Relaxed surfaces of Hf5Zr3N2 (Ibam)

Miller indices refer to the conventional cell with roughly a = 9.1 Å, b = 12.8 Å, c = 6.4 Å. A slab's termination, or an adsorbate's site, needn't be the most stable one. Unless it was free, the lattice is the bulk crystal's, which may come from another functional.

A (021) slab with H added as an adsorbate (1 H, 40 Hf, 16 N and 24 Zr atoms), relaxed in RPBE with the first 40 atoms held:
81
Lattice="9.1353 0 0 0 18.286 0 0 0 21.929" pbc="T T F"
N 4.607 1.133 6.06
N 4.614 5.713 6.098
N 9.096 10.276 6.06
N 9.089 14.856 6.098
Zr 2.366 1.139 6.326
Zr 2.337 5.661 6.309
Zr 2.202 10.282 6.326
Zr 2.231 14.804 6.309
Hf 6.777 1.139 6.371
Zr 4.585 3.409 6.436
Hf 6.803 5.66 6.35
Hf 4.581 7.901 6.432
Hf 9.126 8.066 6.351
Hf 6.926 10.282 6.371
Zr 9.118 12.552 6.436
Hf 6.9 14.803 6.35
Hf 9.121 17.044 6.432
Hf 4.577 17.209 6.351
Hf 9.126 3.366 6.475
Hf 4.577 12.509 6.475
Hf 0.004 5.687 8.445
Hf 2.24 7.961 8.448
Hf 4.564 14.83 8.445
Hf 2.328 17.104 8.448
Hf 0.007 1.046 8.546
Hf 4.559 1.109 8.525
Hf 2.272 3.415 8.48
Zr 6.863 3.409 8.506
Zr 6.903 7.972 8.479
Hf 4.561 10.189 8.546
Hf 0.008 10.252 8.525
Hf 2.296 12.558 8.48
Zr 6.84 12.552 8.506
Zr 6.8 17.115 8.479
Zr 4.565 5.679 8.617
N 4.546 7.965 8.597
Zr 0.003 14.822 8.617
N 0.021 17.108 8.597
N 4.542 3.346 8.685
N 0.026 12.488 8.685
N 9.134 1.166 10.747
N 4.586 10.296 10.742
Zr 4.569 7.957 10.811
N 9.114 14.824 10.831
Zr 9.134 17.116 10.811
Zr 2.315 1.082 10.918
Hf 6.856 1.095 10.945
Hf 0.007 3.399 10.899
Hf 4.55 3.447 10.874
Zr 2.225 5.683 10.925
N 4.591 5.677 10.855
Zr 2.268 10.235 10.915
Hf 6.854 10.235 10.945
Hf 4.572 12.534 10.902
Hf 9.128 12.596 10.882
Zr 2.335 14.816 10.946
Hf 6.892 5.66 10.968
Hf 9.102 7.96 10.954
Hf 6.809 14.82 10.976
Hf 4.583 17.094 10.97
Hf 4.56 1.128 12.944
Hf 9.134 10.269 12.945
Zr 0.042 1.102 12.993
Hf 4.47 5.71 13.04
Zr 4.543 10.229 12.988
Hf 0.014 14.888 12.993
Zr 6.965 3.354 13.093
Hf 0.004 5.596 13.052
Hf 2.31 7.99 13.051
Zr 6.786 7.975 13.11
Hf 2.355 12.502 13.057
Zr 6.765 12.501 13.103
Hf 4.561 14.72 13.071
Hf 2.244 17.12 13.072
Zr 6.911 17.136 13.112
Hf 2.25 3.47 13.163
N 4.498 7.92 13.313
N 0.05 17.078 13.327
N 0.068 3.376 13.358
N 4.524 12.508 13.364
H 3.452 4.56 14.412

A (021) slab with H added as an adsorbate (1 H, 40 Hf, 16 N and 24 Zr atoms), relaxed in RPBE with the first 40 atoms held:
81
Lattice="9.1353 0 0 0 18.286 0 0 0 21.929" pbc="T T F"
N 4.607 1.133 6.06
N 4.614 5.713 6.098
N 9.096 10.276 6.06
N 9.089 14.856 6.098
Zr 2.366 1.139 6.326
Zr 2.337 5.661 6.309
Zr 2.202 10.282 6.326
Zr 2.231 14.804 6.309
Hf 6.777 1.139 6.371
Zr 4.585 3.409 6.436
Hf 6.803 5.66 6.35
Hf 4.581 7.901 6.432
Hf 9.126 8.066 6.351
Hf 6.926 10.282 6.371
Zr 9.118 12.552 6.436
Hf 6.9 14.803 6.35
Hf 9.121 17.044 6.432
Hf 4.577 17.209 6.351
Hf 9.126 3.366 6.475
Hf 4.577 12.509 6.475
Hf 0.004 5.687 8.445
Hf 2.24 7.961 8.448
Hf 4.564 14.83 8.445
Hf 2.328 17.104 8.448
Hf 0.007 1.046 8.546
Hf 4.559 1.109 8.525
Hf 2.272 3.415 8.48
Zr 6.863 3.409 8.506
Zr 6.903 7.972 8.479
Hf 4.561 10.189 8.546
Hf 0.008 10.252 8.525
Hf 2.296 12.558 8.48
Zr 6.84 12.552 8.506
Zr 6.8 17.115 8.479
Zr 4.565 5.679 8.617
N 4.546 7.965 8.597
Zr 0.003 14.822 8.617
N 0.021 17.108 8.597
N 4.542 3.346 8.685
N 0.026 12.488 8.685
N 9.085 1.167 10.747
N 4.599 10.296 10.741
Zr 4.572 7.957 10.811
N 9.113 14.824 10.831
Zr 9.13 17.114 10.811
Zr 2.279 1.1 10.918
Hf 6.82 1.072 10.938
Hf 9.116 3.401 10.895
Hf 4.595 3.45 10.874
Zr 2.232 5.647 10.929
N 4.587 5.679 10.854
Hf 0.025 7.961 10.947
Zr 2.282 10.242 10.918
Hf 6.869 10.23 10.938
Hf 4.578 12.535 10.9
Hf 9.129 12.597 10.881
Zr 2.334 14.811 10.946
Hf 6.901 5.695 10.957
Hf 6.807 14.826 10.973
Hf 4.56 17.096 10.967
Hf 4.562 1.133 12.945
Hf 0.02 10.269 12.941
Zr 9.124 1.1 12.992
Hf 2.177 3.357 13.042
Hf 0.016 5.596 13.046
Hf 4.635 5.71 13.044
Zr 4.558 10.23 12.988
Hf 0.014 14.888 12.993
Hf 2.346 7.974 13.068
Zr 6.823 7.991 13.092
Hf 2.362 12.502 13.057
Zr 6.772 12.501 13.1
Hf 4.555 14.72 13.069
Hf 2.229 17.137 13.072
Zr 6.895 17.119 13.111
Zr 6.897 3.481 13.21
N 4.539 7.916 13.31
N 0.041 17.077 13.328
N 0.007 3.373 13.353
N 4.532 12.508 13.362
H 5.599 4.554 14.427

A (021) slab with OH added as an adsorbate (1 H, 40 Hf, 16 N, 1 O and 24 Zr atoms), relaxed in RPBE with the first 40 atoms held:
82
Lattice="9.1353 0 0 0 18.286 0 0 0 21.929" pbc="T T F"
N 4.607 1.133 6.06
N 4.614 5.713 6.098
N 9.096 10.276 6.06
N 9.089 14.856 6.098
Zr 2.366 1.139 6.326
Zr 2.337 5.661 6.309
Zr 2.202 10.282 6.326
Zr 2.231 14.804 6.309
Hf 6.777 1.139 6.371
Zr 4.585 3.409 6.436
Hf 6.803 5.66 6.35
Hf 4.581 7.901 6.432
Hf 9.126 8.066 6.351
Hf 6.926 10.282 6.371
Zr 9.118 12.552 6.436
Hf 6.9 14.803 6.35
Hf 9.121 17.044 6.432
Hf 4.577 17.209 6.351
Hf 9.126 3.366 6.475
Hf 4.577 12.509 6.475
Hf 0.004 5.687 8.445
Hf 2.24 7.961 8.448
Hf 4.564 14.83 8.445
Hf 2.328 17.104 8.448
Hf 0.007 1.046 8.546
Hf 4.559 1.109 8.525
Hf 2.272 3.415 8.48
Zr 6.863 3.409 8.506
Zr 6.903 7.972 8.479
Hf 4.561 10.189 8.546
Hf 0.008 10.252 8.525
Hf 2.296 12.558 8.48
Zr 6.84 12.552 8.506
Zr 6.8 17.115 8.479
Zr 4.565 5.679 8.617
N 4.546 7.965 8.597
Zr 0.003 14.822 8.617
N 0.021 17.108 8.597
N 4.542 3.346 8.685
N 0.026 12.488 8.685
N 9.124 1.151 10.747
N 4.593 10.296 10.742
N 4.589 5.679 10.83
Zr 4.573 7.964 10.809
N 9.106 14.825 10.832
Zr 0.014 17.11 10.816
Zr 2.304 1.099 10.918
Hf 6.847 1.081 10.926
Hf 9.13 3.389 10.897
Hf 4.574 3.458 10.874
Zr 2.232 5.67 10.945
Zr 2.273 10.232 10.903
Hf 6.856 10.223 10.946
Hf 4.583 12.537 10.92
Hf 9.106 12.605 10.877
Hf 6.897 5.684 10.971
Hf 9.127 7.951 10.971
Zr 2.33 14.802 10.995
Hf 6.787 14.837 11.007
Hf 4.518 17.076 10.989
Hf 4.558 1.145 12.923
Hf 0.006 10.268 12.938
Zr 0.027 1.094 12.991
Hf 4.557 5.743 12.992
Zr 4.544 10.228 12.992
Hf 2.32 12.458 13.025
Hf 9.111 14.875 12.99
Hf 2.211 3.373 13.057
Zr 6.936 3.354 13.091
Hf 0.006 5.58 13.068
Hf 2.327 7.984 13.068
Zr 6.799 7.98 13.115
Zr 6.766 12.502 13.104
Zr 6.92 17.15 13.091
Hf 4.459 14.691 13.242
Hf 2.239 17.04 13.235
N 4.516 7.927 13.325
N 0.046 17.081 13.334
N 0.038 3.37 13.358
N 4.511 12.493 13.373
O 3.363 15.903 14.731
H 3.943 16.467 15.276

A (021) slab with OH added as an adsorbate (1 H, 40 Hf, 16 N, 1 O and 24 Zr atoms), relaxed in RPBE with the first 40 atoms held:
82
Lattice="9.1353 0 0 0 18.286 0 0 0 21.929" pbc="T T F"
N 4.607 1.133 6.06
N 4.614 5.713 6.098
N 9.096 10.276 6.06
N 9.089 14.856 6.098
Zr 2.366 1.139 6.326
Zr 2.337 5.661 6.309
Zr 2.202 10.282 6.326
Zr 2.231 14.804 6.309
Hf 6.777 1.139 6.371
Zr 4.585 3.409 6.436
Hf 6.803 5.66 6.35
Hf 4.581 7.901 6.432
Hf 9.126 8.066 6.351
Hf 6.926 10.282 6.371
Zr 9.118 12.552 6.436
Hf 6.9 14.803 6.35
Hf 9.121 17.044 6.432
Hf 4.577 17.209 6.351
Hf 9.126 3.366 6.475
Hf 4.577 12.509 6.475
Hf 0.004 5.687 8.445
Hf 2.24 7.961 8.448
Hf 4.564 14.83 8.445
Hf 2.328 17.104 8.448
Hf 0.007 1.046 8.546
Hf 4.559 1.109 8.525
Hf 2.272 3.415 8.48
Zr 6.863 3.409 8.506
Zr 6.903 7.972 8.479
Hf 4.561 10.189 8.546
Hf 0.008 10.252 8.525
Hf 2.296 12.558 8.48
Zr 6.84 12.552 8.506
Zr 6.8 17.115 8.479
Zr 4.565 5.679 8.617
N 4.546 7.965 8.597
Zr 0.003 14.822 8.617
N 0.021 17.108 8.597
N 4.542 3.346 8.685
N 0.026 12.488 8.685
N 9.11 1.155 10.741
N 4.605 10.293 10.747
N 4.585 5.682 10.831
Zr 4.586 7.967 10.815
N 9.111 14.822 10.83
Zr 9.134 17.108 10.809
Zr 2.287 1.089 10.922
Hf 6.839 1.082 10.93
Hf 9.134 3.397 10.923
Hf 4.553 3.462 10.878
Zr 2.279 10.229 10.908
Hf 6.869 10.237 10.943
Hf 4.575 12.532 10.899
Hf 9.126 12.6 10.876
Zr 2.334 14.816 10.943
Zr 2.22 5.686 10.974
Hf 6.89 5.672 11.028
Hf 9.079 7.936 11.003
Hf 6.804 14.825 10.975
Hf 4.566 17.095 10.97
Hf 4.553 1.126 12.939
Hf 0.001 10.288 12.934
Zr 0.008 1.088 12.993
Hf 4.517 5.734 12.991
Zr 4.565 10.241 12.994
Hf 2.356 12.498 13.05
Hf 0.016 14.887 12.992
Zr 6.893 3.318 13.075
Hf 2.203 3.366 13.062
Hf 2.352 8.004 13.055
Zr 6.767 12.518 13.104
Hf 4.552 14.726 13.069
Hf 2.233 17.126 13.072
Zr 6.898 17.128 13.109
Hf 9.047 5.558 13.252
N 4.533 7.942 13.335
Zr 6.793 7.89 13.271
N 0.04 17.072 13.325
N 0.024 3.354 13.376
N 4.524 12.517 13.36
O 7.978 6.71 14.76
H 8.519 7.227 15.382

A (021) slab (50 Hf, 20 N and 30 Zr atoms, net moment 5.2 μB), relaxed in r2SCAN:
100
Lattice="8.9668 0 0 0 18.1982 0 0 0 24.1751" pbc="T T F"
N 4.529 1.129 7.333
N 8.921 10.228 7.333
N 4.532 5.697 7.388
N 8.918 14.796 7.388
Zr 2.308 1.125 7.558
Hf 6.671 1.123 7.616
Zr 2.263 5.656 7.586
Hf 6.7 5.658 7.639
Hf 8.946 8.019 7.637
Zr 2.176 10.224 7.558
Hf 6.779 10.222 7.616
Zr 2.22 14.755 7.586
Hf 6.75 14.757 7.639
Hf 4.505 17.118 7.637
Zr 4.504 3.401 7.679
Hf 8.949 3.351 7.716
Hf 4.498 7.875 7.705
Hf 4.501 12.45 7.716
Zr 8.946 12.5 7.679
Hf 8.952 16.974 7.705
Hf 2.21 3.38 9.721
Hf 0.005 5.645 9.739
Hf 2.196 7.936 9.718
Hf 2.274 12.479 9.721
Hf 4.478 14.744 9.739
Hf 2.288 17.035 9.718
Hf 0.021 1.061 9.789
Hf 4.468 1.122 9.757
Zr 6.756 3.371 9.76
Zr 4.472 5.653 9.836
N 4.456 7.937 9.844
Zr 6.773 7.947 9.758
Hf 0.015 10.221 9.757
Hf 4.463 10.16 9.789
Zr 6.694 12.47 9.76
Zr 0.011 14.752 9.836
N 0.027 17.036 9.844
Zr 6.677 17.047 9.758
N 4.457 3.349 9.876
N 0.026 12.448 9.876
N 8.938 1.1 12.046
Hf 4.456 3.43 12.04
N 4.512 10.199 12.046
Hf 0.027 12.529 12.04
Zr 2.283 1.087 12.109
Hf 6.692 1.09 12.099
Hf 0.027 3.311 12.135
N 4.512 5.641 12.129
Zr 2.2 5.654 12.066
Hf 6.758 5.651 12.076
Hf 0.007 7.92 12.088
Zr 4.468 7.92 12.088
Zr 2.2 10.186 12.109
Hf 6.758 10.189 12.099
Hf 4.456 12.41 12.135
Hf 6.692 14.75 12.076
N 8.938 14.74 12.129
Zr 2.283 14.753 12.066
Zr 0.015 17.019 12.088
Hf 4.477 17.019 12.088
Zr 0.011 1.088 14.339
N 0.026 3.392 14.299
N 4.456 7.903 14.331
Zr 4.472 10.187 14.339
N 4.457 12.491 14.299
N 0.027 17.002 14.331
Hf 4.478 1.096 14.436
Zr 6.694 3.37 14.415
Hf 0.015 5.619 14.419
Hf 4.463 5.68 14.386
Zr 6.773 7.892 14.418
Hf 0.005 10.195 14.436
Zr 6.756 12.469 14.415
Hf 4.468 14.718 14.419
Hf 0.021 14.779 14.386
Zr 6.677 16.992 14.418
Hf 2.274 3.361 14.455
Hf 2.196 7.904 14.457
Hf 2.21 12.46 14.455
Hf 2.288 17.003 14.457
Hf 6.75 1.083 16.536
Zr 8.946 3.34 16.497
Hf 4.501 3.39 16.459
Hf 8.946 7.821 16.538
Hf 4.498 7.965 16.471
Hf 6.7 10.182 16.536
Zr 4.504 12.439 16.497
Hf 8.949 12.489 16.459
Hf 4.505 16.92 16.538
Hf 8.952 17.064 16.471
Zr 2.22 1.085 16.589
Zr 2.176 5.616 16.617
Hf 6.779 5.618 16.559
Zr 2.263 10.184 16.589
Zr 2.308 14.715 16.617
Hf 6.671 14.717 16.559
N 8.918 1.044 16.787
N 8.921 5.612 16.842
N 4.532 10.143 16.787
N 4.529 14.711 16.842

A (100) slab (30 Hf, 12 N and 18 Zr atoms, net moment 5 μB), relaxed in r2SCAN with the first 20 atoms held:
60
Lattice="6.4171 0 0 0 12.9017 0 0 0 26.267" pbc="T T F"
Zr 1.604 0 12.011
Zr 4.813 0 12.011
N 0 1.631 11.983
N 3.209 1.631 12.039
Hf 1.604 3.171 12.011
Hf 4.813 3.171 12.011
Hf 1.604 6.451 12.011
Hf 4.813 6.451 12.011
Hf 1.604 9.73 12.011
Hf 4.813 9.73 12.011
N 0 11.27 12.039
N 3.209 11.27 11.983
Hf 0 4.85 14.223
Zr 3.209 4.853 14.223
Zr 0 8.048 14.223
Hf 3.209 8.051 14.223
Zr 0 1.598 14.284
Hf 3.209 1.6 14.283
Hf 0 11.301 14.283
Zr 3.209 11.304 14.284
N 0 4.804 7.297
N 3.209 4.804 7.323
N 0 8.098 7.323
N 3.209 8.098 7.297
Zr 1.604 6.451 7.477
Zr 4.813 6.451 7.477
Hf 1.601 3.394 7.599
Hf 4.816 3.394 7.599
Hf 1.608 9.507 7.599
Hf 4.809 9.507 7.599
Hf 1.604 0 7.711
Hf 4.813 0 7.711
Hf 0 1.615 9.716
Zr 3.209 1.626 9.714
Zr 0 11.276 9.714
Hf 3.209 11.287 9.716
Zr 0 4.901 9.761
Hf 3.209 4.891 9.753
Hf 0 8.011 9.753
Zr 3.209 8.001 9.761
N 0 4.82 16.424
N 3.209 8.082 16.424
Hf 1.604 0 16.542
Hf 4.813 0 16.542
N 3.209 4.818 16.463
Zr 1.604 6.451 16.52
Zr 4.813 6.451 16.52
N 0 8.083 16.463
Hf 1.601 3.247 16.577
Hf 4.817 3.247 16.577
Hf 1.608 9.655 16.577
Hf 4.809 9.655 16.577
Hf 0 1.575 18.616
Hf 3.209 4.809 18.629
Hf 0 8.093 18.629
Hf 3.209 11.327 18.616
Zr 3.209 1.58 18.668
Zr 0 4.8 18.666
Zr 3.209 8.101 18.666
Zr 0 11.322 18.668

A (101) slab (20 Hf, 8 N and 12 Zr atoms, net moment 7.2 μB), relaxed in r2SCAN:
40
Lattice="8.4858 0 0 -1.3219 8.3822 0 0 0 25.4044" pbc="T T F"
N 4.92 3.169 8.019
Hf 2.422 0.271 8.84
Hf 5.302 1.334 8.812
Zr -0.052 2.459 8.782
Zr 2.923 3.352 8.765
Hf 5.991 4.638 8.858
Hf 0.508 5.508 8.884
Zr 3.555 6.674 8.853
Hf 6.552 7.687 8.95
N 3.565 1.702 10.085
N 1.129 3.793 10.085
Hf 2.37 5.229 11.257
Hf 7.211 1.039 11.352
Zr 1.737 2.032 11.393
Zr 4.777 3.141 11.429
Hf 7.812 4.105 11.371
Hf 5.313 6.331 11.393
Zr -0.113 7.269 11.356
Hf 2.864 8.357 11.387
N 2.41 0.294 12.722
N -0.099 2.41 12.682
Zr 0.575 0.672 14.012
Hf 6.611 2.729 14.017
Zr 1.102 3.817 14.048
Hf 4.162 4.755 14.011
Hf 1.663 6.982 14.033
Zr 4.698 7.945 13.975
Hf 3.585 1.665 14.052
Hf 7.105 5.858 14.147
N 7.232 1.002 15.319
N -0.14 7.294 15.319
Hf 2.923 3.399 16.454
Hf 0.481 5.578 16.52
Hf 3.484 6.448 16.547
Zr 2.363 0.245 16.622
Hf 5.495 1.37 16.593
Hf -0.111 2.433 16.564
Zr 5.92 4.412 16.551
Zr 6.552 7.734 16.64
N 4.555 7.918 17.385

A (120) slab (40 Hf, 16 N and 24 Zr atoms, net moment 12.8 μB), relaxed in r2SCAN with the first 36 atoms held:
80
Lattice="6.4171 0 0 0 22.0922 0 0 0 25.4756" pbc="T T F"
Hf 1.604 0.256 11.429
Hf 4.813 0.256 11.429
Zr 0 2.984 11.434
Hf 3.209 2.986 11.436
Hf 1.604 5.747 11.385
Hf 4.813 5.747 11.385
Zr 1.604 11.302 11.429
Zr 4.813 11.302 11.429
Zr 0 14.079 11.399
Hf 3.209 14.08 11.401
Zr 0 19.62 11.423
Hf 3.209 19.618 11.421
Zr 0 8.524 11.459
Hf 3.209 8.523 11.456
Hf 1.604 16.856 11.472
Hf 4.813 16.856 11.472
N 3.209 12.277 12.737
N 0 17.733 12.739
N 3.209 17.778 12.706
N 0 12.232 12.769
Hf 0 4.932 14.04
Zr 3.209 4.934 14.041
Hf 1.604 7.662 14.047
Hf 4.813 7.662 14.047
Hf 1.604 13.154 14.003
Hf 4.813 13.154 14.003
Zr 1.604 18.708 14.047
Zr 4.813 18.708 14.047
Hf 0 21.487 14.02
Zr 3.209 21.486 14.017
Hf 1.604 2.171 14.091
Hf 4.813 2.171 14.091
Hf 0 10.393 14.054
Zr 3.209 10.39 14.052
Hf 0 15.93 14.074
Zr 3.209 15.931 14.077
N 3.209 19.52 8.39
N 0 19.474 8.459
Zr 3.209 12.13 8.744
Zr 3.209 6.668 8.838
Hf 0 12.121 8.787
Zr 3.209 17.543 8.846
Hf 1.601 20.649 8.791
Hf 4.816 20.649 8.791
Zr 1.6 4.033 8.874
Zr 4.817 4.033 8.874
Hf 0 6.682 8.91
Hf 1.601 9.489 8.923
Hf 4.816 9.489 8.923
Hf 0 17.521 8.907
Hf 0 1.233 9.008
Zr 3.209 1.246 8.992
Hf 1.606 14.876 9.009
Hf 4.811 14.876 9.009
N 0 4.877 10.144
N 0 10.398 10.091
N 3.209 10.354 10.105
N 3.209 4.857 10.164
N 3.209 3.041 15.332
N 0 3.061 15.312
N 3.209 19.613 15.384
N 0 19.656 15.371
Zr 0 6.672 16.483
Hf 3.209 6.685 16.467
Hf 1.602 15.134 16.467
Hf 4.815 15.134 16.467
Hf 3.209 1.236 16.566
Zr 0 1.25 16.637
Zr 1.609 3.885 16.602
Zr 4.808 3.885 16.602
Zr 0 12.468 16.63
Hf 3.209 12.489 16.569
Hf 1.607 20.521 16.553
Hf 4.81 20.521 16.553
Hf 1.608 9.362 16.685
Hf 4.809 9.362 16.685
Zr 0 17.881 16.731
Hf 3.209 17.889 16.689
N 3.209 10.536 17.016
N 0 10.49 17.086

A (132) slab (50 Hf, 20 N and 30 Zr atoms, net moment 8.3 μB), relaxed in r2SCAN:
100
Lattice="8.4858 0 0 1.4372 17.6949 0 0 0 27.3601" pbc="T T F"
Hf 8.16 15.166 7.768
Zr 2.662 3.092 7.879
Hf 7.62 12.075 7.975
Hf 6.941 9.063 8.244
Hf 1.916 0.202 8.282
N 3.788 1.355 8.332
N 8.743 10.293 8.279
Zr 6.086 5.811 8.486
Hf 2.582 14.691 8.591
Zr 5.513 2.739 8.921
N 7.343 4.081 8.942
Zr 2.007 11.637 8.9
N 3.822 12.966 8.924
Zr 1.363 8.529 9.015
Hf 6.295 17.329 9.076
Hf 0.524 5.396 9.436
Hf 5.573 14.236 9.372
Hf 8.592 2.356 9.635
Zr 5.065 11.148 9.607
Hf 4.377 8.018 10.045
Hf 9.282 16.887 9.991
Hf 3.638 4.865 10.185
Zr 8.671 13.723 10.309
Hf 3.07 1.775 10.593
Hf 8.09 10.599 10.578
Hf 7.339 7.547 10.787
N 4.853 3.108 10.947
Zr 3.843 16.387 10.852
N 1.398 11.883 10.997
Zr 6.679 4.461 11.255
Zr 3.238 13.26 11.262
Zr 6.122 1.287 11.529
N 8.523 5.775 11.525
Hf 2.628 10.097 11.45
N 5.102 14.54 11.514
Hf 1.821 7.044 11.798
Hf 6.825 15.869 11.824
Zr 1.229 3.901 12.102
Hf 6.234 12.702 12.105
Hf 0.627 0.835 12.434
Hf 5.58 9.652 12.4
Zr 4.864 6.593 12.713
Hf 1.407 15.424 12.721
Hf 4.291 3.481 13.023
Hf 9.338 12.281 13.061
Hf 3.605 0.331 13.378
N 6.069 4.759 13.41
Zr 8.514 9.203 13.38
N 2.578 13.625 13.412
Zr 7.904 6.099 13.674
Zr 4.446 14.89 13.686
N 1.285 7.364 13.948
N 6.281 16.23 13.95
Hf 7.308 2.963 13.982
Zr 3.835 11.786 13.98
Hf 3.012 8.708 14.299
Hf 8.059 17.508 14.337
Hf 2.457 5.565 14.639
Zr 7.485 14.396 14.647
Hf 1.8 2.459 14.926
Hf 6.77 11.337 14.96
Hf 6.115 8.287 15.255
Zr 2.635 17.087 15.258
Hf 5.524 5.119 15.536
Hf 2.043 13.944 15.562
Zr 4.79 2.006 15.831
N 7.248 6.449 15.846
N 3.826 15.214 15.835
Hf 1.235 10.891 15.91
Zr 9.111 7.729 16.098
Zr 5.67 16.528 16.105
N 6.059 0.186 16.413
N 2.465 9.105 16.363
Zr 8.506 4.602 16.508
Hf 5.011 13.442 16.573
Hf 7.842 1.518 16.767
Hf 4.26 10.39 16.782
Zr 3.679 7.266 17.051
Hf 8.712 16.123 17.175
Hf 7.973 12.971 17.315
Hf 3.067 4.102 17.37
Hf 2.32 0.938 17.725
Zr 7.285 9.84 17.753
Hf 3.339 15.593 17.924
Hf 6.776 6.752 17.988
Hf 6.055 3.66 18.284
Zr 2.5 12.459 18.345
Zr 5.4 0.555 18.439
N 8.528 8.023 18.436
N 5.006 16.907 18.418
Zr 1.857 9.351 18.461
Hf 1.281 6.298 18.769
Zr 6.263 15.178 18.874
N 7.125 1.939 19.028
Hf 0.511 3.092 19.078
N 3.607 10.696 19.081
Hf 5.408 11.925 19.116
Hf 4.729 8.914 19.385
Zr 8.25 0.201 19.482
Hf 4.189 5.823 19.592

A (110) slab (20 Hf, 8 N and 12 Zr atoms, net moment 0.9 μB), relaxed in r2SCAN with the first 14 atoms held:
40
Lattice="6.4171 0 0 3.2086 7.8558 0 0 0 28.7586" pbc="T T F"
Zr 3.209 5.312 12.088
Hf 6.417 5.315 12.088
Hf 1.604 2.738 12.992
Hf 4.813 2.738 12.992
Zr 3.209 0.165 13.895
Hf 6.417 0.162 13.895
Hf 4.813 5.431 14.863
Hf 8.021 5.431 14.863
Hf 3.209 2.79 15.721
Zr 6.417 2.788 15.719
N 3.209 6.712 15.719
N 6.417 6.68 15.765
Zr 1.604 0.18 16.673
Zr 4.813 0.18 16.673
Hf 1.602 2.845 7.613
Hf 4.815 2.845 7.613
N 3.209 4.075 8.241
N 6.417 4.104 8.206
Zr 3.209 0.123 8.452
Hf 6.417 0.138 8.492
Zr 4.811 5.36 9.27
Zr 8.023 5.36 9.27
Hf 3.209 2.694 10.229
Zr 6.417 2.699 10.242
N 6.417 6.643 10.237
N 3.209 6.673 10.211
Hf 1.611 0.031 11.132
Hf 4.806 0.031 11.132
N 3.209 1.576 17.539
N 6.417 1.551 17.578
Zr 3.209 5.504 17.718
Hf 6.417 5.503 17.698
Hf 1.604 2.831 18.486
Hf 4.813 2.831 18.486
Zr 3.209 0.332 19.434
Hf 6.417 0.346 19.404
Hf 4.837 5.312 20.317
Hf 7.997 5.312 20.317
Hf 3.209 2.891 21.1
Zr 6.417 2.854 21.155

A (112) slab (40 Hf, 16 N and 24 Zr atoms, net moment 9.4 μB), relaxed in r2SCAN:
80
Lattice="8.4858 0 0 3.4156 14.8711 0 0 0 26.7657" pbc="T T F"
Zr 4.087 4.31 7.739
Hf 1.198 3.187 8.027
Zr 7.246 10.754 8.025
Hf 6.627 2.23 8.371
Hf 4.157 9.703 8.416
Zr 3.62 1.368 8.47
N 2.254 5.011 8.531
Hf 9.694 8.891 8.619
N 8.143 12.559 8.668
Hf 0.525 0.333 9.001
Hf 6.47 7.728 9
Hf 9.402 14.137 9.222
N 4.836 3.07 9.287
N 10.818 10.499 9.26
Zr 3.506 6.766 9.42
Hf 9.071 5.591 9.788
Hf 6.464 13.075 9.847
Hf 5.98 4.809 10.137
Zr 3.44 12.177 10.123
Zr 8.972 11.201 10.45
Zr 2.954 3.721 10.494
Zr 8.384 2.744 10.805
Hf 5.926 10.192 10.77
Hf 5.307 1.776 11.058
Hf 2.89 9.241 11.186
Zr 8.426 8.217 11.312
Hf 2.366 0.774 11.383
N 1.131 4.542 11.61
N 7.093 11.946 11.597
Hf 11.269 14.661 11.794
Hf 5.402 7.286 11.886
N 3.571 2.465 12.279
Hf 2.402 6.274 12.26
N 9.569 9.975 12.296
Zr 8.336 13.708 12.325
Hf 7.863 5.283 12.696
Hf 5.309 12.723 12.705
Zr 4.82 4.31 12.955
Hf 10.768 11.738 13.018
Zr 1.761 3.314 13.38
Zr 7.714 10.73 13.386
Hf 7.193 2.306 13.747
Zr 4.655 9.734 13.811
Hf 4.166 1.321 14.061
Hf 10.098 8.76 14.069
Zr 1.139 0.336 14.44
N 8.392 4.069 14.469
Hf 7.073 7.769 14.505
N 5.904 11.579 14.487
Hf 4.073 6.758 14.879
Hf 10.108 14.254 14.972
N 2.382 2.097 15.169
N 8.344 9.502 15.155
Hf 7.109 13.27 15.383
Zr 9.535 5.826 15.453
Hf 6.585 4.803 15.58
Hf 4.168 12.268 15.708
Hf 3.549 3.852 15.995
Zr 9.577 11.3 15.96
Zr 8.988 2.843 16.316
Zr 6.521 10.322 16.271
Zr 6.035 1.867 16.643
Hf 3.495 9.235 16.629
Hf 3.011 0.969 16.918
Hf 8.89 8.453 16.978
Zr 5.969 7.278 17.346
N 7.143 3.544 17.506
N 4.639 10.974 17.478
Hf 3.489 14.778 17.543
Hf 3.005 6.316 17.766
Hf 8.95 13.711 17.765
N 1.332 1.485 18.098
Hf 8.267 5.153 18.147
N 7.221 9.033 18.235
Zr 5.855 12.675 18.296
Hf 5.318 4.341 18.35
Hf 2.848 11.814 18.395
Zr 2.229 3.289 18.74
Hf 8.277 10.857 18.738
Zr 5.388 9.734 19.027
